Relaxed crystal structures

YAlC4 (I41/amd), relaxed in r2SCAN:
{"group": "I4_1/amd", "origin": 2, "cell": {"a": 4.313, "c": 16.224}, "sites": [["Y", "4a", 0, 0.75, 0.125], ["Al", "4b", 0, 0.25, 0.375], ["C", "16h", 0, 0.084, 0.5399]]}

YNO4 (I41/amd), relaxed in r2SCAN:
{"group": "I4_1/amd", "origin": 2, "cell": {"a": 6.75, "c": 5.672}, "sites": [["Y", "4a", 0, 0.75, 0.125], ["N", "4b", 0, 0.25, 0.375], ["O", "16h", 0, 0.0873, 0.229]]}

YCrO4 (I41/amd), relaxed in r2SCAN:
{"group": "I4_1/amd", "origin": 2, "cell": {"a": 7.115, "c": 6.242}, "sites": [["Y", "4a", 0, 0.75, 0.125], ["Cr", "4b", 0, 0.25, 0.375], ["O", "16h", 0, 0.0665, 0.2025]]}

YBC4 (I41/amd), relaxed in r2SCAN:
{"group": "I4_1/amd", "origin": 2, "cell": {"a": 4.019, "c": 14.864}, "sites": [["Y", "4a", 0, 0.75, 0.125], ["B", "4b", 0, 0.25, 0.375], ["C", "16h", 0, 0.0662, 0.5457]]}

YBeC4 (I41/amd), relaxed in r2SCAN:
{"group": "I4_1/amd", "origin": 2, "cell": {"a": 4.143, "c": 15.609}, "sites": [["Y", "4a", 0, 0.75, 0.125], ["Be", "4b", 0, 0.25, 0.375], ["C", "16h", 0, 0.0776, 0.5419]]}

YPO4 (I41/amd), relaxed in LDA:
{"group": "I4_1/amd", "origin": 2, "cell": {"a": 6.812, "c": 5.961}, "sites": [["Y", "4a", 0, 0.75, 0.125], ["P", "4b", 0, 0.25, 0.375], ["O", "16h", 0, 0.0737, 0.2139]]}
